Relaxed structures from a DFT study of N on O's site next to W on In's site in InGaZnO4 (P2/m); Ga and Zn ordered in rows

They can include metastable forms, forms that only their symmetry keeps from distorting, and reference structures, such as a clean host or a free molecule. Many lattices were held, and may come from another functional. Learned potentials proposed many of the starting structures, and made any amorphous part.

A supercell with the defect (12 Ga, 11 In, 1 N, 47 O, 1 W and 12 Zn atoms, charge +2), relaxed in r2SCAN:
84
Lattice="1.6403 4.7527 -8.5799 1.5974 -6.6892 -8.6074 -9.9304 5.6838 -0.0275" pbc="T T T"
O -0.102 -0.053 -17.054
O -4.998 2.818 -16.847
O -1.716 0.891 -14.996
O -6.646 3.769 -14.898
Zn -0.039 -0.044 -14.669
Ga -5.011 2.807 -14.717
O -5.059 2.815 -12.762
O -6.694 5.645 -12.75
O -3.297 -0.076 -12.73
O 1.41 -2.726 -12.624
O -0.008 -0.267 -12.616
O -1.676 2.821 -12.644
W -0.205 -2.023 -11.783
In -5.032 0.912 -11.659
In -3.37 3.768 -11.655
In -1.712 0.933 -11.623
In 1.633 0.901 -11.572
In -6.687 3.784 -11.599
O -0.061 -3.602 -10.629
O -1.51 -1.106 -10.625
O -3.387 1.839 -10.634
O -6.738 1.873 -10.558
O -5.019 4.727 -10.629
O -6.655 7.561 -10.618
O -5.025 -0.987 -10.525
O 1.496 -1.038 -10.516
O -0.054 1.81 -10.544
O -1.679 4.728 -10.525
Zn -3.365 1.858 -8.653
Zn -5.007 4.742 -8.654
Ga -3.355 -3.833 -8.599
Zn -0.05 -3.81 -8.591
Ga -5.039 -0.993 -8.567
Zn -1.683 -0.983 -8.582
Ga 1.584 -0.986 -8.559
Ga -6.709 1.857 -8.572
Ga -0.04 1.854 -8.572
Ga -1.674 4.73 -8.59
Zn -6.628 7.575 -8.636
O -3.393 -1.95 -8.416
O -5.087 0.897 -8.393
O 1.578 0.902 -8.368
O -6.72 3.745 -8.408
O -0.064 3.728 -8.409
O -8.311 0.914 -8.307
O -1.65 0.946 -8.272
O -3.298 3.802 -8.289
O -4.904 6.68 -8.261
O -0.011 -1.903 -8.177
O -1.677 4.746 -6.523
O -5.043 -1.012 -6.439
O -6.726 1.839 -6.44
O -0.058 1.882 -6.379
O -8.337 4.703 -6.415
O -0.004 -3.812 -6.274
O -3.285 1.92 -6.309
O -4.921 4.765 -6.316
O -6.544 7.604 -6.278
O -1.634 -0.908 -6.25
Ga -3.294 3.808 -6.235
Ga -0.013 -1.906 -6.086
Ga -8.317 0.9 -6.12
Zn -5.008 0.931 -6.068
Ga -1.667 0.97 -6.093
Zn -6.641 3.779 -6.061
Zn -0.008 3.809 -6.087
Zn -8.273 6.631 -6.057
Ga -4.925 6.646 -6.12
Zn -3.339 -1.916 -6.045
N -3.082 3.931 -4.208
O -0.036 -1.958 -4.142
O -4.968 0.943 -4.082
O -1.67 1.021 -4.107
O -6.61 3.793 -4.075
O -8.269 6.658 -4.066
In -1.671 -0.981 -3.054
In -6.645 1.875 -3.081
In -8.295 4.721 -3.063
In -3.343 1.856 -3.029
In 0.008 1.885 -3.012
In -5.012 4.753 -3.029
O -0.045 -0.018 -2.027
O -4.921 2.878 -1.969
Zn 0 -0.02 -0.042

A supercell with the defect (12 Ga, 11 In, 1 N, 47 O, 1 W and 12 Zn atoms, charge +2), relaxed in HSE06:
84
Lattice="1.6403 4.7527 -8.5799 1.5974 -6.6892 -8.6074 -9.9304 5.6838 -0.0275" pbc="T T T"
O -0.112 -0.055 -17.059
O -4.993 2.82 -16.85
O -1.723 0.887 -14.985
O -6.638 3.776 -14.893
Zn -0.039 -0.044 -14.666
Ga -5.008 2.809 -14.71
O -5.061 2.815 -12.756
O -3.299 -0.08 -12.717
O -6.693 5.646 -12.744
O 1.405 -2.723 -12.614
O -0.01 -0.272 -12.605
O -1.678 2.822 -12.629
W -0.212 -2.027 -11.79
In -5.036 0.914 -11.658
In -3.372 3.767 -11.655
In -1.714 0.932 -11.623
In 1.634 0.899 -11.572
In -6.688 3.786 -11.601
O -0.068 -3.602 -10.639
O -1.513 -1.114 -10.635
O -3.389 1.838 -10.647
O -0.054 1.806 -10.553
O -6.74 1.877 -10.569
O -5.02 4.727 -10.642
O -6.655 7.561 -10.631
O -5.029 -0.985 -10.53
O 1.512 -1.03 -10.519
O -1.679 4.726 -10.526
Zn -3.365 1.855 -8.663
Zn -5.009 4.744 -8.664
Ga -3.359 -3.836 -8.61
Zn -0.05 -3.806 -8.593
Ga -5.043 -0.996 -8.574
Zn -1.682 -0.985 -8.584
Ga 1.584 -0.986 -8.57
Ga -0.044 1.849 -8.583
Ga -6.711 1.856 -8.579
Ga -1.675 4.728 -8.595
Zn -6.629 7.577 -8.644
O -3.403 -1.958 -8.425
O -5.096 0.891 -8.402
O 1.569 0.899 -8.373
O -6.727 3.739 -8.411
O -0.069 3.719 -8.415
O -8.305 0.919 -8.318
O -1.646 0.948 -8.282
O -3.296 3.803 -8.294
O -4.9 6.683 -8.27
O -0.003 -1.896 -8.179
O -1.68 4.744 -6.527
O -5.047 -1.015 -6.434
O -6.728 1.835 -6.434
O -0.065 1.878 -6.368
O -8.34 4.701 -6.402
O 0.005 -3.807 -6.271
O -3.275 1.925 -6.3
O -4.912 4.771 -6.308
O -6.535 7.608 -6.268
O -1.628 -0.902 -6.244
Ga -3.292 3.81 -6.249
Ga -0.009 -1.902 -6.08
Ga -8.313 0.904 -6.11
Zn -5.006 0.93 -6.059
Ga -1.664 0.972 -6.08
Zn -6.641 3.778 -6.053
Zn -0.007 3.809 -6.088
Ga -4.923 6.648 -6.11
Zn -3.34 -1.918 -6.034
Zn -8.274 6.631 -6.048
N -3.066 3.94 -4.211
O -0.04 -1.958 -4.136
O -4.966 0.944 -4.067
O -1.673 1.02 -4.093
O -6.608 3.794 -4.06
O -8.271 6.659 -4.052
In -6.645 1.875 -3.082
In -8.298 4.72 -3.067
In -1.672 -0.984 -3.049
In -3.343 1.849 -3.023
In 0.007 1.884 -3.009
In -5.019 4.757 -3.02
O -0.045 -0.02 -2.038
O -4.914 2.881 -1.981
Zn 0.001 -0.019 -0.049

A supercell with the defect (12 Ga, 11 In, 1 N, 47 O, 1 W and 12 Zn atoms, charge +2), relaxed in PBEsol:
84
Lattice="1.6403 4.7527 -8.5799 1.5974 -6.6892 -8.6074 -9.9304 5.6838 -0.0275" pbc="T T T"
O -0.1 -0.051 -17.05
O -4.999 2.817 -16.848
O -1.714 0.892 -14.995
O -6.648 3.767 -14.9
Zn -0.04 -0.046 -14.665
Ga -5.01 2.807 -14.715
O -5.059 2.815 -12.759
O -3.294 -0.075 -12.729
O -6.693 5.644 -12.749
O 1.408 -2.723 -12.627
O -0.007 -0.27 -12.618
O -1.677 2.823 -12.645
W -0.204 -2.022 -11.775
In -5.031 0.911 -11.657
In -3.37 3.769 -11.653
In -1.712 0.934 -11.622
In 1.633 0.901 -11.574
In -6.687 3.784 -11.6
O -0.055 -3.596 -10.62
O -1.501 -1.104 -10.616
O -3.386 1.84 -10.629
O -6.739 1.873 -10.56
O -5.02 4.727 -10.625
O -6.655 7.56 -10.616
O -5.02 -0.991 -10.531
O 1.487 -1.044 -10.522
O -0.055 1.81 -10.546
O -1.68 4.734 -10.528
Zn -3.365 1.86 -8.65
Zn -5.006 4.743 -8.651
Ga -3.353 -3.833 -8.6
Zn -0.05 -3.81 -8.59
Ga -5.038 -0.995 -8.573
Zn -1.683 -0.983 -8.583
Ga 1.582 -0.986 -8.563
Ga -6.709 1.857 -8.572
Ga -0.04 1.854 -8.571
Ga -1.676 4.731 -8.592
Zn -6.628 7.576 -8.637
O -3.39 -1.95 -8.412
O -5.085 0.896 -8.395
O 1.58 0.903 -8.369
O -6.719 3.746 -8.409
O -0.062 3.729 -8.409
O -8.313 0.912 -8.303
O -1.651 0.945 -8.269
O -3.301 3.802 -8.286
O -4.905 6.681 -8.261
O -0.013 -1.904 -8.174
O -1.676 4.746 -6.523
O -5.041 -1.012 -6.442
O -6.723 1.839 -6.443
O -0.054 1.884 -6.381
O -8.336 4.705 -6.418
O -0.006 -3.812 -6.274
O -3.288 1.916 -6.312
O -4.927 4.764 -6.32
O -6.546 7.602 -6.281
O -1.637 -0.908 -6.249
Ga -3.296 3.808 -6.223
Ga -0.013 -1.904 -6.083
Ga -8.317 0.9 -6.121
Zn -5.009 0.928 -6.069
Ga -1.666 0.971 -6.096
Zn -6.644 3.777 -6.062
Zn -0.009 3.81 -6.084
Zn -8.272 6.63 -6.056
Ga -4.924 6.647 -6.122
Zn -3.34 -1.916 -6.044
N -3.091 3.928 -4.21
O -0.035 -1.956 -4.139
O -4.971 0.941 -4.086
O -1.667 1.024 -4.105
O -6.614 3.79 -4.08
O -8.268 6.658 -4.068
In -1.672 -0.978 -3.052
In -6.645 1.874 -3.08
In -8.293 4.721 -3.063
In -3.344 1.864 -3.042
In 0.009 1.886 -3.012
In -5.005 4.748 -3.044
O -0.042 -0.018 -2.024
O -4.92 2.88 -1.972
Zn 0 -0.02 -0.041

A supercell with the defect (12 Ga, 11 In, 1 N, 47 O, 1 W and 12 Zn atoms, charge +2), relaxed in RPBE:
84
Lattice="1.6403 4.7527 -8.5799 1.5974 -6.6892 -8.6074 -9.9304 5.6838 -0.0275" pbc="T T T"
O -0.1 -0.054 -17.058
O -4.999 2.816 -16.854
O -1.713 0.894 -14.992
O -6.647 3.767 -14.896
Zn -0.039 -0.044 -14.664
Ga -5.009 2.807 -14.713
O -5.06 2.816 -12.76
O -3.294 -0.072 -12.733
O -1.676 2.821 -12.65
O -6.692 5.644 -12.748
O 1.412 -2.727 -12.631
O -0.007 -0.264 -12.621
W -0.202 -2.021 -11.774
In -5.029 0.911 -11.66
In -3.369 3.769 -11.656
In -1.709 0.933 -11.623
In 1.633 0.901 -11.571
In -6.686 3.784 -11.599
O -0.055 -3.6 -10.618
O -1.505 -1.102 -10.614
O -3.385 1.839 -10.629
O -6.736 1.871 -10.559
O -5.019 4.727 -10.623
O -6.654 7.56 -10.611
O 1.478 -1.05 -10.523
O -5.019 -0.99 -10.531
O -0.054 1.812 -10.543
O -1.681 4.733 -10.532
Zn -3.368 1.86 -8.65
Ga -3.354 -3.833 -8.6
Zn -0.051 -3.814 -8.588
Ga -5.04 -0.995 -8.576
Zn -1.688 -0.981 -8.582
Ga 1.579 -0.989 -8.563
Ga -6.71 1.857 -8.575
Ga -0.04 1.854 -8.572
Zn -5.008 4.742 -8.65
Ga -1.677 4.728 -8.597
Zn -6.629 7.573 -8.632
O -3.392 -1.948 -8.416
O -5.086 0.897 -8.399
O 1.581 0.901 -8.376
O -6.719 3.747 -8.416
O -0.063 3.729 -8.413
O -8.313 0.91 -8.309
O -1.654 0.947 -8.273
O -3.302 3.801 -8.294
O -4.905 6.678 -8.264
O -0.018 -1.905 -8.177
O -1.677 4.745 -6.517
O -5.042 -1.01 -6.435
O -6.724 1.84 -6.439
O -0.052 1.882 -6.377
O -8.335 4.704 -6.414
O -0.005 -3.812 -6.267
O -3.289 1.917 -6.303
O -4.927 4.763 -6.311
O -6.545 7.602 -6.277
O -1.636 -0.907 -6.241
Ga -3.296 3.808 -6.219
Zn -3.339 -1.913 -6.051
Ga -0.012 -1.904 -6.079
Ga -8.316 0.9 -6.119
Zn -5.009 0.931 -6.071
Ga -1.666 0.972 -6.093
Zn -6.642 3.778 -6.064
Zn -0.007 3.808 -6.082
Zn -8.269 6.63 -6.059
Ga -4.922 6.647 -6.119
N -3.095 3.926 -4.205
O -0.033 -1.958 -4.138
O -4.969 0.944 -4.088
O -1.665 1.024 -4.108
O -6.612 3.792 -4.082
O -8.268 6.658 -4.072
In -1.672 -0.977 -3.055
In -6.643 1.875 -3.078
In -8.292 4.722 -3.061
In -3.342 1.868 -3.041
In 0.009 1.887 -3.014
In -5.001 4.749 -3.046
O -0.043 -0.016 -2.022
O -4.924 2.878 -1.968
Zn -0.001 -0.023 -0.039
